Relaxed structures: Im-3m Cr(100) on Fm-3m TiC(100)

1 cell of Cr(100) on 1 of TiC(100), with [001] along [011]; the film is strained by +3.7% and +3.7% in the plane and −4.0% along its normal. The learned potential PET-MAD placed the film on the substrate, for up to three pairs of terminations. DFT then relaxed up to 6 Å on each side of the interface, with the rest of the substrate held and the rest of the film rigid, and the same atoms of each slab alone.

The interface (C6Cr8Ti6), relaxed in r2SCAN+rVV10:
20
Lattice="3.0589 0 0 0 3.0589 0 0 0 35.84" pbc="T T F"
C 3.058 0 6.58
Ti 1.528 1.53 6.681
Ti 3.058 0.002 8.77
C 1.528 1.529 8.754
Ti 1.528 1.532 10.915
C 3.059 3.058 10.907
Ti 0 0.001 13.065
C 1.529 1.53 13.067
C 0 0.001 15.232
Ti 1.53 1.53 15.205
Ti 0.001 0.001 17.315
C 1.53 1.53 17.383
Cr 1.531 1.531 19.386
Cr 0.002 0.002 20.707
Cr 1.532 1.531 22.235
Cr 0.002 0.002 23.678
Cr 1.532 1.532 25.174
Cr 0.003 0.002 26.59
Cr 1.532 1.532 28.006
Cr 0.003 0.002 29.422

The strained slab of Im-3m Cr(100) alone (Cr8), relaxed in r2SCAN+rVV10:
8
Lattice="3.0589 0 0 0 3.0589 0 0 0 23.04" pbc="T T F"
Cr 1.532 1.532 6.365
Cr 0.003 0.002 7.789
Cr 1.533 1.532 9.282
Cr 0.003 0.002 10.743
Cr 1.533 1.532 12.228
Cr 0.003 0.003 13.644
Cr 1.533 1.532 15.06
Cr 0.003 0.003 16.476
